Relaxed structures from a DFT study of a vacancy of Ga at the 180° domain wall on (10-10) in wurtzite GaN

They can include metastable forms and reference structures, such as a clean host or a free molecule. Learned potentials proposed many of the starting structures, and made any amorphous part.

The defect with the wall at one place (Ga107N108, charge -3), relaxed in r2SCAN+rVV10:
215
Lattice="10.3488 0 0 0 9.5308 0 0.0003 1.5883 24.8542" pbc="T T T"
N 2.863 2.295 0.974
Ga 4.843 2.296 0.964
N 8.036 2.296 0.976
Ga 10.016 2.295 0.97
N 2.864 5.472 0.977
Ga 4.844 5.472 0.969
N 8.034 5.472 0.978
Ga 10.014 5.472 0.981
N 2.863 8.649 0.975
Ga 4.843 8.649 0.965
N 8.036 8.648 0.976
Ga 10.016 8.649 0.97
Ga 2.234 0.707 1.839
Ga 7.408 0.707 1.839
Ga 2.234 3.883 1.84
Ga 7.408 3.883 1.841
Ga 2.234 7.061 1.84
Ga 7.408 7.061 1.841
N 0.293 0.707 1.873
N 5.466 0.707 1.868
N 0.293 3.881 1.876
N 5.466 3.882 1.87
N 0.293 7.063 1.877
N 5.466 7.062 1.871
N 2.87 0.707 3.694
Ga 4.817 0.707 3.698
N 8.043 0.707 3.696
Ga 9.991 0.707 3.7
N 2.87 3.883 3.695
Ga 4.817 3.883 3.7
N 8.043 3.883 3.698
Ga 9.991 3.882 3.702
N 2.869 7.061 3.696
Ga 4.817 7.061 3.7
N 8.044 7.061 3.698
Ga 9.991 7.062 3.703
N 0.282 2.294 4.614
Ga 2.229 2.295 4.6
N 5.456 2.295 4.613
Ga 7.404 2.295 4.602
N 0.282 5.471 4.611
Ga 2.23 5.471 4.599
N 5.457 5.472 4.612
Ga 7.404 5.472 4.601
N 5.457 8.65 4.612
Ga 7.404 8.65 4.601
N 0.282 8.651 4.612
Ga 2.23 8.65 4.599
N 2.88 2.295 6.437
N 8.054 2.295 6.439
N 2.881 5.47 6.435
N 8.054 5.471 6.439
N 2.881 8.651 6.435
N 8.054 8.65 6.439
Ga 4.821 2.295 6.46
Ga 9.996 2.295 6.461
Ga 4.822 5.471 6.459
Ga 9.996 5.471 6.457
Ga 4.822 8.65 6.459
Ga 9.996 8.651 6.458
N 0.275 0.707 7.33
Ga 2.253 0.707 7.332
N 5.449 0.707 7.333
Ga 7.429 0.708 7.336
N 0.275 3.884 7.329
Ga 2.253 3.883 7.332
N 5.449 3.884 7.332
Ga 7.429 3.883 7.335
N 0.279 7.061 7.318
Ga 2.257 7.061 7.325
N 5.449 7.061 7.329
Ga 7.429 7.061 7.332
Ga 0.34 0.708 9.289
N 2.321 0.707 9.261
Ga 5.516 0.708 9.29
N 7.494 0.708 9.265
Ga 0.34 3.883 9.288
N 2.321 3.884 9.261
Ga 5.516 3.883 9.29
N 7.494 3.882 9.265
Ga 0.342 7.061 9.271
N 2.323 7.061 9.254
Ga 5.518 7.061 9.287
N 7.494 7.061 9.262
N 10.059 2.295 10.15
N 10.059 5.479 10.135
N 10.059 8.642 10.135
Ga 2.941 2.295 10.167
N 4.883 2.295 10.157
Ga 8.12 2.295 10.172
Ga 2.946 5.474 10.158
N 4.886 5.473 10.153
Ga 8.12 5.472 10.164
Ga 2.945 8.648 10.158
N 4.886 8.648 10.153
Ga 8.12 8.649 10.164
Ga 0.342 2.295 12.031
N 2.295 2.295 11.982
Ga 5.531 2.295 12.022
N 7.475 2.295 11.992
Ga 0.356 5.478 12.002
N 2.304 5.478 11.975
Ga 5.532 5.47 12.017
N 7.475 5.471 11.982
Ga 0.356 8.644 12.002
N 2.304 8.644 11.975
Ga 5.532 8.651 12.017
N 7.475 8.65 11.982
Ga 2.923 3.884 12.926
N 4.875 3.886 12.893
Ga 8.124 3.882 12.94
N 10.063 3.91 12.863
Ga 2.933 7.061 12.922
N 4.884 7.061 12.902
Ga 8.11 7.061 12.921
N 10.059 7.061 12.891
Ga 2.923 10.238 12.926
N 4.875 10.235 12.893
Ga 8.125 10.239 12.94
N 10.063 10.212 12.863
N 2.285 3.891 14.727
N 7.443 3.898 14.735
N 2.289 7.061 14.733
N 7.462 7.061 14.731
N 2.285 10.231 14.727
N 7.443 10.223 14.735
Ga 0.327 3.852 14.787
Ga 5.512 3.88 14.759
Ga 0.336 7.061 14.764
Ga 5.516 7.061 14.765
Ga 5.512 10.241 14.759
Ga 0.327 10.269 14.787
N 9.972 2.295 15.455
N 4.872 2.295 15.627
N 10.046 5.477 15.643
N 10.046 8.644 15.643
Ga 2.88 2.295 15.704
Ga 8.138 2.295 15.686
Ga 2.911 5.463 15.671
N 4.863 5.475 15.655
Ga 8.103 5.467 15.669
N 4.863 8.646 15.655
Ga 2.911 8.658 15.671
Ga 8.103 8.655 15.669
N 2.439 2.295 17.492
Ga 5.461 2.295 17.496
N 7.415 2.295 17.492
Ga 0.32 5.416 17.512
N 2.284 5.476 17.491
Ga 5.512 5.47 17.503
N 7.444 5.479 17.484
N 2.284 8.645 17.491
N 7.444 8.642 17.484
Ga 0.32 8.705 17.512
Ga 5.512 8.652 17.503
Ga 2.882 3.848 18.382
N 4.875 3.907 18.428
Ga 8.146 3.864 18.391
Ga 2.908 7.061 18.394
N 4.863 7.061 18.416
Ga 8.132 7.061 18.384
N 10.067 7.061 18.388
N 4.875 10.215 18.428
Ga 2.882 10.273 18.382
Ga 8.145 10.257 18.391
N 9.986 4.007 18.492
N 9.986 10.115 18.492
Ga 0.325 3.87 20.188
Ga 5.515 3.885 20.233
Ga 0.321 7.06 20.219
Ga 5.522 7.061 20.233
N 7.471 7.061 20.244
Ga 5.515 10.236 20.233
Ga 0.325 10.251 20.189
N 2.288 3.887 20.262
N 7.448 3.879 20.266
N 2.285 7.061 20.251
N 2.288 10.233 20.262
N 7.448 10.242 20.266
Ga 2.925 2.295 21.128
Ga 8.117 2.295 21.133
Ga 2.928 5.47 21.133
Ga 8.134 5.463 21.123
Ga 2.928 8.651 21.133
Ga 8.134 8.658 21.123
N 4.873 2.295 21.174
N 10.056 2.295 21.187
N 4.879 5.479 21.176
N 10.068 5.482 21.204
N 4.879 8.643 21.176
N 10.068 8.638 21.204
Ga 0.353 2.295 22.986
N 2.296 2.295 23.007
Ga 5.531 2.295 22.985
N 7.469 2.295 23.011
Ga 0.356 5.478 22.999
N 2.3 5.474 23.009
Ga 5.535 5.474 22.988
N 7.473 5.474 23.001
Ga 0.356 8.643 22.999
N 2.3 8.647 23.009
Ga 5.535 8.647 22.988
N 7.473 8.647 23.001
Ga 2.929 3.883 23.862
N 4.909 3.884 23.894
Ga 8.108 3.885 23.862
N 10.086 3.884 23.905
Ga 2.933 7.061 23.866
N 4.912 7.061 23.9
Ga 8.113 7.061 23.862
N 10.089 7.061 23.922
Ga 2.929 10.238 23.863
N 4.909 10.237 23.895
Ga 8.108 10.235 23.862
N 10.086 10.237 23.906

The defect with the wall at one place (Ga107N108, charge -3), relaxed in r2SCAN+rVV10:
215
Lattice="10.3488 0 0 0 9.5308 0 0.0003 1.5883 24.8542" pbc="T T T"
N 2.85 2.295 0.967
Ga 4.826 2.295 0.992
N 8.02 2.295 0.959
Ga 10.002 2.295 0.976
N 2.85 5.473 0.971
Ga 4.828 5.473 0.996
N 8.023 5.472 0.967
Ga 10.004 5.473 0.993
N 2.85 8.647 0.971
Ga 4.828 8.648 0.995
N 8.023 8.648 0.966
Ga 10.004 8.647 0.993
N 0.285 0.713 1.841
N 0.285 3.876 1.841
Ga 2.224 0.706 1.87
N 5.458 0.707 1.858
Ga 7.399 0.708 1.863
Ga 2.224 3.883 1.87
N 5.458 3.882 1.859
Ga 7.399 3.882 1.864
N 0.285 7.06 1.855
Ga 2.224 7.06 1.878
N 5.461 7.06 1.862
Ga 7.403 7.06 1.872
N 2.869 0.705 3.688
Ga 4.812 0.705 3.723
N 8.039 0.711 3.681
Ga 9.987 0.712 3.708
N 2.869 3.884 3.688
Ga 4.811 3.885 3.723
N 8.039 3.878 3.681
Ga 9.987 3.877 3.708
N 2.868 7.06 3.697
Ga 4.812 7.06 3.728
N 8.049 7.06 3.688
Ga 10.001 7.06 3.738
N 0.285 2.295 4.597
Ga 2.234 2.295 4.627
N 5.46 2.295 4.607
Ga 7.412 2.295 4.628
N 0.281 5.446 4.569
Ga 2.22 5.473 4.647
N 5.469 5.469 4.599
Ga 7.421 5.472 4.632
Ga 2.22 8.647 4.647
Ga 7.421 8.649 4.632
N 0.281 8.675 4.569
N 5.469 8.652 4.599
N 2.883 2.295 6.438
N 8.056 2.295 6.439
N 2.901 5.457 6.441
N 8.059 5.465 6.433
N 2.901 8.663 6.441
N 8.059 8.656 6.433
Ga 4.828 2.295 6.471
Ga 10.008 2.295 6.471
Ga 4.832 5.475 6.465
Ga 10.018 5.503 6.494
Ga 4.832 8.645 6.465
Ga 10.018 8.617 6.494
N 0.373 7.06 7.161
N 0.298 0.711 7.349
N 0.298 3.878 7.349
N 5.472 7.06 7.332
Ga 2.241 0.701 7.376
N 5.481 0.709 7.361
Ga 7.433 0.698 7.378
Ga 2.241 3.889 7.376
N 5.481 3.88 7.361
Ga 7.433 3.892 7.378
Ga 2.207 7.06 7.393
Ga 7.465 7.06 7.411
Ga 10.024 0.65 9.218
N 2.9 0.713 9.191
Ga 4.832 0.703 9.209
N 8.06 0.711 9.197
N 2.9 3.876 9.191
Ga 4.832 3.886 9.209
N 8.06 3.879 9.197
Ga 10.024 3.94 9.218
N 2.93 7.06 9.198
Ga 4.884 7.06 9.202
N 7.904 7.06 9.199
N 0.277 2.295 10.094
Ga 2.212 2.295 10.09
N 5.48 2.295 10.122
Ga 7.436 2.295 10.101
N 5.47 5.449 10.134
Ga 2.198 5.492 10.096
Ga 7.463 5.507 10.088
Ga 2.198 8.628 10.096
Ga 7.463 8.613 10.088
N 5.47 8.672 10.134
N 0.357 5.351 10.196
N 0.357 8.769 10.196
N 2.872 2.295 11.95
Ga 4.822 2.295 11.938
Ga 10.022 2.295 11.924
Ga 4.829 5.47 11.939
Ga 10.019 5.485 11.893
Ga 10.019 8.635 11.893
Ga 4.829 8.65 11.939
N 8.059 2.295 11.957
N 2.896 5.476 11.971
N 8.056 5.468 11.967
N 2.896 8.644 11.971
N 8.056 8.653 11.968
Ga 2.21 3.893 12.828
Ga 7.415 3.886 12.838
Ga 2.226 7.06 12.837
Ga 7.419 7.06 12.833
Ga 2.21 10.228 12.828
Ga 7.415 10.234 12.838
N 0.276 3.873 12.908
N 5.465 3.877 12.881
N 0.288 7.06 12.892
N 5.471 7.06 12.879
N 0.276 10.248 12.908
N 5.465 10.244 12.881
N 2.871 3.881 14.706
Ga 4.81 3.882 14.694
N 8.044 3.881 14.714
Ga 9.988 3.878 14.704
N 2.875 7.06 14.715
Ga 4.813 7.06 14.69
N 8.049 7.06 14.712
Ga 9.991 7.06 14.691
N 2.871 10.239 14.706
Ga 4.809 10.238 14.694
N 8.044 10.24 14.714
Ga 9.988 10.242 14.704
N 0.256 2.295 15.626
Ga 2.232 2.295 15.567
N 5.433 2.295 15.604
Ga 7.411 2.295 15.572
N 0.259 5.472 15.61
Ga 2.236 5.47 15.567
N 5.436 5.471 15.599
Ga 7.416 5.472 15.567
N 0.259 8.649 15.609
N 5.436 8.649 15.599
Ga 7.416 8.648 15.567
Ga 2.237 8.65 15.566
Ga 0.33 2.295 17.539
N 2.31 2.295 17.538
Ga 5.5 2.295 17.527
N 7.479 2.295 17.537
Ga 0.328 5.471 17.528
N 2.308 5.471 17.535
Ga 5.501 5.471 17.523
N 7.481 5.471 17.533
Ga 0.328 8.648 17.528
N 2.308 8.649 17.535
Ga 5.501 8.649 17.523
N 7.481 8.649 17.533
Ga 2.936 3.883 18.4
N 4.878 3.884 18.429
Ga 8.11 3.883 18.399
N 10.051 3.885 18.435
Ga 2.935 7.06 18.397
N 4.877 7.06 18.426
Ga 8.11 7.06 18.397
N 10.051 7.06 18.431
Ga 2.936 10.236 18.4
N 4.878 10.236 18.429
Ga 8.11 10.236 18.399
N 10.051 10.235 18.434
Ga 0.353 3.884 20.261
N 2.3 3.883 20.257
Ga 5.527 3.883 20.258
N 7.474 3.883 20.255
Ga 0.353 7.061 20.258
N 2.301 7.06 20.255
Ga 5.527 7.06 20.256
N 7.474 7.061 20.253
Ga 0.353 10.235 20.261
N 2.301 10.236 20.256
Ga 5.527 10.236 20.258
N 7.474 10.236 20.254
Ga 2.94 2.294 21.16
N 4.887 2.294 21.17
Ga 8.115 2.294 21.158
N 10.062 2.294 21.17
Ga 2.94 5.472 21.16
N 4.887 5.472 21.17
Ga 8.114 5.473 21.158
N 10.062 5.473 21.17
Ga 2.94 8.648 21.161
N 4.888 8.648 21.171
Ga 8.115 8.648 21.159
N 10.062 8.648 21.172
Ga 0.348 2.293 23.016
N 2.29 2.294 22.998
Ga 5.522 2.293 23.018
N 7.463 2.293 22.994
Ga 0.348 5.473 23.016
N 2.29 5.473 22.998
Ga 5.522 5.473 23.018
N 7.463 5.474 22.994
Ga 0.348 8.648 23.019
N 2.29 8.648 22.998
Ga 5.523 8.648 23.019
N 7.464 8.648 22.996
Ga 2.915 3.883 23.892
N 4.895 3.883 23.889
Ga 8.087 3.883 23.885
N 10.065 3.883 23.877
Ga 2.915 7.061 23.895
N 4.895 7.06 23.892
Ga 8.09 7.06 23.891
N 10.069 7.06 23.889
Ga 2.915 10.236 23.895
N 4.895 10.236 23.892
Ga 8.09 10.236 23.891
N 10.069 10.237 23.888

The defect with the wall at one place (Ga107N108, charge -3), relaxed in r2SCAN+rVV10:
215
Lattice="10.3488 0 0 0 9.5308 0 0.0003 1.5883 24.8542" pbc="T T T"
N 2.855 2.294 0.966
Ga 4.835 2.294 0.981
N 8.029 2.294 0.967
Ga 10.009 2.292 0.98
N 2.855 5.473 0.966
Ga 4.835 5.473 0.981
N 8.028 5.473 0.967
Ga 10.009 5.474 0.98
N 2.856 8.649 0.967
Ga 4.835 8.649 0.982
N 8.029 8.649 0.968
Ga 10.009 8.648 0.983
N 0.288 3.883 1.849
N 0.287 0.706 1.859
Ga 2.228 0.706 1.856
N 5.462 0.706 1.861
Ga 7.403 0.706 1.859
Ga 2.228 3.883 1.851
N 5.462 3.883 1.857
Ga 7.402 3.883 1.854
N 0.287 7.061 1.86
Ga 2.228 7.061 1.856
N 5.462 7.06 1.861
Ga 7.403 7.061 1.859
N 2.866 0.705 3.687
Ga 4.814 0.705 3.715
N 8.041 0.705 3.69
Ga 9.99 0.703 3.717
N 2.868 3.883 3.681
Ga 4.813 3.883 3.71
N 8.038 3.883 3.686
Ga 9.986 3.883 3.699
N 2.866 7.061 3.688
Ga 4.814 7.062 3.715
N 8.041 7.061 3.69
Ga 9.989 7.063 3.717
N 0.281 2.302 4.585
Ga 2.226 2.296 4.612
N 5.456 2.296 4.599
Ga 7.403 2.294 4.617
N 0.281 5.465 4.585
Ga 2.226 5.47 4.612
N 5.456 5.47 4.599
Ga 7.403 5.473 4.617
N 0.276 8.649 4.604
Ga 2.221 8.649 4.62
N 5.459 8.649 4.602
Ga 7.407 8.649 4.627
N 2.884 2.301 6.426
N 8.053 2.295 6.434
N 2.885 5.465 6.426
N 8.053 5.472 6.434
N 2.883 8.649 6.43
N 8.055 8.649 6.445
Ga 4.82 2.296 6.469
Ga 9.999 2.297 6.458
Ga 4.82 5.471 6.469
Ga 9.999 5.47 6.458
Ga 4.817 8.649 6.472
Ga 10.003 8.649 6.505
N 0.297 0.729 7.287
Ga 2.25 0.711 7.34
N 5.447 0.709 7.318
N 0.274 3.883 7.317
Ga 2.248 3.883 7.34
N 5.451 3.883 7.327
Ga 7.431 3.883 7.346
N 0.297 7.037 7.287
Ga 2.25 7.056 7.34
N 5.447 7.058 7.318
Ga 7.433 0.706 7.363
Ga 7.433 7.061 7.363
Ga 0.328 0.679 9.311
N 2.317 0.712 9.251
Ga 5.494 0.705 9.293
N 7.448 0.722 9.276
Ga 0.329 3.883 9.296
N 2.31 3.883 9.26
Ga 5.51 3.883 9.298
N 7.484 3.883 9.265
N 7.448 7.045 9.276
Ga 0.328 7.087 9.31
N 2.317 7.054 9.251
Ga 5.494 7.062 9.293
N 9.955 8.648 9.902
N 10.048 2.297 10.143
N 10.048 5.469 10.143
N 4.868 8.649 10.13
Ga 2.919 2.288 10.163
N 4.861 2.301 10.159
Ga 8.114 2.288 10.164
Ga 2.919 5.479 10.163
N 4.861 5.466 10.159
Ga 8.114 5.479 10.164
Ga 2.891 8.649 10.198
Ga 8.135 8.649 10.174
Ga 0.329 2.238 12.017
N 2.289 2.299 11.99
Ga 5.521 2.292 12.009
N 7.451 2.302 11.985
Ga 0.329 5.528 12.017
N 2.289 5.467 11.99
Ga 5.521 5.474 12.009
N 7.451 5.464 11.985
N 2.438 8.649 11.988
Ga 5.469 8.649 12.002
N 7.419 8.649 11.99
Ga 2.909 3.883 12.893
N 4.866 3.883 12.915
Ga 8.132 3.883 12.885
N 10.069 3.883 12.885
N 4.875 7.037 12.925
Ga 2.88 7.097 12.879
Ga 8.146 7.08 12.888
Ga 2.88 10.2 12.879
Ga 8.146 10.217 12.888
N 4.875 10.26 12.925
N 9.989 6.944 12.983
N 9.989 10.353 12.983
Ga 0.322 3.883 14.715
N 2.284 3.883 14.75
Ga 5.522 3.883 14.73
N 7.47 3.883 14.743
Ga 0.325 7.075 14.682
Ga 5.515 7.058 14.73
Ga 0.325 10.222 14.682
Ga 5.515 10.239 14.73
N 2.286 7.056 14.759
N 7.447 7.064 14.763
N 2.286 10.241 14.759
N 7.447 10.233 14.763
Ga 2.92 2.292 15.638
Ga 8.126 2.285 15.629
Ga 2.92 5.475 15.638
Ga 8.126 5.481 15.629
Ga 2.917 8.649 15.633
Ga 8.11 8.649 15.637
N 4.874 2.301 15.672
N 10.063 2.304 15.697
N 4.874 5.465 15.672
N 10.063 5.462 15.697
N 4.868 8.649 15.67
N 10.051 8.649 15.682
Ga 0.349 2.3 17.487
N 2.302 2.297 17.511
Ga 5.527 2.296 17.477
N 7.474 2.297 17.501
Ga 0.349 5.466 17.487
N 2.302 5.469 17.511
Ga 5.527 5.471 17.477
N 7.474 5.47 17.502
Ga 0.346 8.648 17.474
N 2.298 8.649 17.508
Ga 5.524 8.649 17.474
N 7.471 8.649 17.51
Ga 2.943 3.883 18.399
N 4.892 3.883 18.424
Ga 8.119 3.883 18.393
N 10.065 3.883 18.445
Ga 2.939 7.06 18.395
N 4.889 7.06 18.42
Ga 8.117 7.059 18.393
N 10.065 7.06 18.429
Ga 2.939 10.237 18.394
N 4.889 10.237 18.419
Ga 8.117 10.239 18.392
N 10.065 10.237 18.429
Ga 0.356 3.883 20.25
Ga 5.531 3.883 20.239
Ga 0.355 7.06 20.241
Ga 5.53 7.06 20.236
Ga 0.355 10.237 20.24
Ga 5.531 10.237 20.235
N 2.308 3.883 20.259
N 7.481 3.883 20.255
N 2.307 7.06 20.255
N 7.48 7.059 20.254
N 2.307 10.237 20.255
N 7.48 10.238 20.253
Ga 2.95 2.294 21.15
Ga 8.124 2.295 21.149
Ga 8.125 5.471 21.149
Ga 2.949 8.649 21.148
Ga 8.124 8.649 21.147
N 4.896 2.294 21.171
N 10.07 2.292 21.178
Ga 2.95 5.472 21.15
N 4.896 5.472 21.171
N 10.07 5.474 21.178
N 4.896 8.649 21.169
N 10.07 8.649 21.174
Ga 0.357 2.293 23.009
N 2.299 2.294 22.998
Ga 5.532 2.294 23.005
N 7.473 2.294 22.997
Ga 0.357 5.473 23.009
N 2.299 5.472 22.998
Ga 5.532 5.472 23.005
N 7.473 5.472 22.998
Ga 0.357 8.649 23.006
N 2.299 8.649 22.996
Ga 5.532 8.649 23.003
N 7.473 8.649 22.996
Ga 2.926 3.883 23.88
N 4.906 3.883 23.89
Ga 8.1 3.883 23.88
N 10.079 3.882 23.891
Ga 2.926 7.061 23.88
N 4.906 7.061 23.89
Ga 8.1 7.061 23.88
N 10.079 7.062 23.892
Ga 2.926 10.237 23.881
N 4.906 10.237 23.891
Ga 8.1 10.237 23.881
N 10.08 10.236 23.894

The defect with the wall at one place (Ga107N108, charge -3), relaxed in r2SCAN+rVV10:
215
Lattice="10.3488 0 0 0 9.5308 0 0.0003 1.5883 24.8542" pbc="T T T"
N 2.842 2.294 0.965
Ga 4.822 2.294 0.983
N 8.016 2.294 0.965
Ga 9.997 2.293 0.98
N 2.842 5.473 0.964
Ga 4.822 5.473 0.983
N 8.016 5.472 0.964
Ga 9.997 5.474 0.98
N 2.842 8.648 0.965
Ga 4.822 8.648 0.984
N 8.016 8.648 0.965
Ga 9.997 8.648 0.982
N 0.273 0.706 1.859
Ga 2.214 0.706 1.855
N 5.447 0.706 1.864
Ga 7.389 0.706 1.855
N 0.273 3.883 1.851
Ga 2.214 3.883 1.853
N 5.446 3.883 1.861
Ga 7.388 3.883 1.852
N 0.273 7.06 1.86
Ga 2.214 7.061 1.856
N 5.447 7.06 1.864
Ga 7.389 7.061 1.856
N 2.845 0.705 3.687
Ga 4.791 0.705 3.715
N 8.019 0.706 3.687
Ga 9.968 0.705 3.712
N 2.845 3.883 3.684
Ga 4.79 3.883 3.712
N 8.018 3.883 3.684
Ga 9.965 3.883 3.698
N 2.845 7.061 3.687
Ga 4.791 7.061 3.716
N 8.02 7.061 3.688
Ga 9.967 7.061 3.712
N 0.258 2.301 4.586
Ga 2.207 2.295 4.621
N 5.432 2.296 4.604
Ga 7.381 2.294 4.62
N 0.258 5.465 4.586
Ga 2.207 5.472 4.621
N 5.432 5.47 4.604
Ga 7.381 5.472 4.62
N 0.257 8.649 4.598
Ga 2.206 8.649 4.626
N 5.433 8.649 4.607
Ga 7.385 8.649 4.626
N 2.845 2.294 6.434
N 8.015 2.295 6.435
Ga 9.968 2.299 6.45
N 2.845 5.473 6.434
N 8.015 5.471 6.435
Ga 9.968 5.467 6.45
N 2.845 8.648 6.439
N 8.02 8.649 6.44
Ga 4.791 2.293 6.467
Ga 4.791 5.473 6.467
Ga 4.792 8.648 6.471
Ga 9.976 8.649 6.475
N 0.253 0.728 7.315
N 0.258 3.883 7.342
N 0.253 7.039 7.315
Ga 2.191 0.701 7.388
N 5.434 0.71 7.351
Ga 7.381 0.703 7.384
Ga 2.204 3.883 7.367
N 5.431 3.883 7.357
Ga 7.377 3.883 7.368
Ga 2.191 7.065 7.388
N 5.434 7.057 7.351
Ga 7.381 7.063 7.384
N 2.849 0.704 9.185
Ga 4.775 0.696 9.226
N 8.035 0.706 9.189
Ga 9.989 0.68 9.235
N 2.858 3.883 9.182
Ga 4.796 3.883 9.232
N 8.032 3.883 9.178
Ga 9.978 3.883 9.222
N 2.849 7.062 9.185
Ga 4.775 7.07 9.226
N 8.035 7.061 9.189
Ga 9.989 7.086 9.235
N 0.28 8.649 9.951
N 5.46 8.648 10.039
N 0.254 2.299 10.068
Ga 2.224 2.285 10.08
N 5.429 2.291 10.084
Ga 7.415 2.288 10.088
N 0.254 5.467 10.068
Ga 2.224 5.481 10.08
N 5.429 5.475 10.084
Ga 7.415 5.478 10.088
Ga 7.421 8.649 10.141
Ga 2.124 8.648 10.186
N 2.913 8.649 11.878
Ga 0.314 2.239 12.039
N 2.312 2.299 12.008
Ga 5.53 2.294 12.047
N 7.49 2.297 12.013
Ga 0.314 5.527 12.039
N 2.312 5.467 12.008
Ga 5.53 5.472 12.047
N 7.49 5.469 12.013
Ga 5.263 8.649 11.994
N 7.367 8.648 12.052
Ga 2.933 3.883 12.877
N 4.879 3.883 12.921
Ga 8.153 3.883 12.874
N 10.08 3.883 12.89
Ga 2.925 7.065 12.873
Ga 8.171 7.104 12.865
Ga 2.925 10.232 12.873
Ga 8.171 10.193 12.865
N 4.892 7 12.967
N 10.026 6.984 12.967
N 4.892 10.297 12.967
N 10.026 10.313 12.967
Ga 0.35 3.883 14.72
N 2.308 3.883 14.743
Ga 5.542 3.883 14.741
N 7.489 3.883 14.742
Ga 0.341 7.076 14.682
N 2.303 7.063 14.744
Ga 5.557 7.056 14.745
Ga 0.341 10.221 14.682
N 2.303 10.234 14.744
Ga 5.557 10.241 14.745
N 7.484 7.063 14.765
N 7.484 10.234 14.765
Ga 2.941 2.288 15.63
Ga 8.145 2.287 15.627
Ga 2.941 5.478 15.631
Ga 8.145 5.479 15.627
Ga 2.942 8.648 15.627
Ga 8.133 8.648 15.638
N 4.895 2.301 15.681
N 10.084 2.304 15.692
N 4.894 5.465 15.681
N 10.084 5.462 15.692
N 4.893 8.648 15.673
N 10.074 8.648 15.683
Ga 0.364 2.299 17.485
N 2.317 2.295 17.504
Ga 5.543 2.297 17.484
N 7.49 2.297 17.503
Ga 0.364 5.467 17.485
N 2.317 5.471 17.504
Ga 5.543 5.469 17.484
N 7.49 5.469 17.503
Ga 0.364 8.648 17.475
N 2.316 8.648 17.503
Ga 5.54 8.648 17.479
N 7.487 8.648 17.512
Ga 2.954 3.883 18.395
N 4.903 3.883 18.43
Ga 8.132 3.883 18.395
N 10.078 3.883 18.441
Ga 2.953 7.06 18.393
N 4.902 7.059 18.423
Ga 8.129 7.058 18.393
N 10.078 7.06 18.428
Ga 2.952 10.236 18.392
N 4.902 10.237 18.423
Ga 8.129 10.239 18.393
N 10.078 10.237 18.427
Ga 0.363 3.883 20.249
Ga 5.538 3.883 20.244
Ga 0.362 7.06 20.241
Ga 5.537 7.06 20.24
Ga 0.362 10.237 20.24
Ga 5.537 10.237 20.239
N 2.314 3.883 20.255
N 7.487 3.883 20.255
N 2.313 7.06 20.252
N 7.487 7.059 20.254
N 2.313 10.237 20.252
N 7.487 10.238 20.253
Ga 2.954 2.294 21.148
Ga 8.128 2.295 21.149
Ga 2.954 5.472 21.149
Ga 8.128 5.471 21.149
Ga 2.953 8.649 21.147
Ga 8.128 8.649 21.147
N 4.9 2.293 21.173
N 10.074 2.293 21.177
N 4.9 5.472 21.173
N 10.074 5.473 21.177
N 4.9 8.649 21.171
N 10.074 8.649 21.173
Ga 0.355 2.293 23.009
N 2.297 2.294 22.995
Ga 5.529 2.294 23.008
N 7.471 2.294 22.996
Ga 0.355 5.472 23.01
N 2.297 5.472 22.995
Ga 5.529 5.472 23.008
N 7.471 5.472 22.996
Ga 0.355 8.649 23.007
N 2.297 8.649 22.994
Ga 5.529 8.649 23.007
N 7.471 8.649 22.994
Ga 2.921 3.883 23.879
N 4.901 3.883 23.893
Ga 8.095 3.883 23.878
N 10.075 3.882 23.891
Ga 2.921 7.061 23.879
N 4.901 7.061 23.893
Ga 8.094 7.061 23.878
N 10.074 7.061 23.892
Ga 2.921 10.236 23.879
N 4.901 10.236 23.894
Ga 8.095 10.236 23.879
N 10.075 10.236 23.894
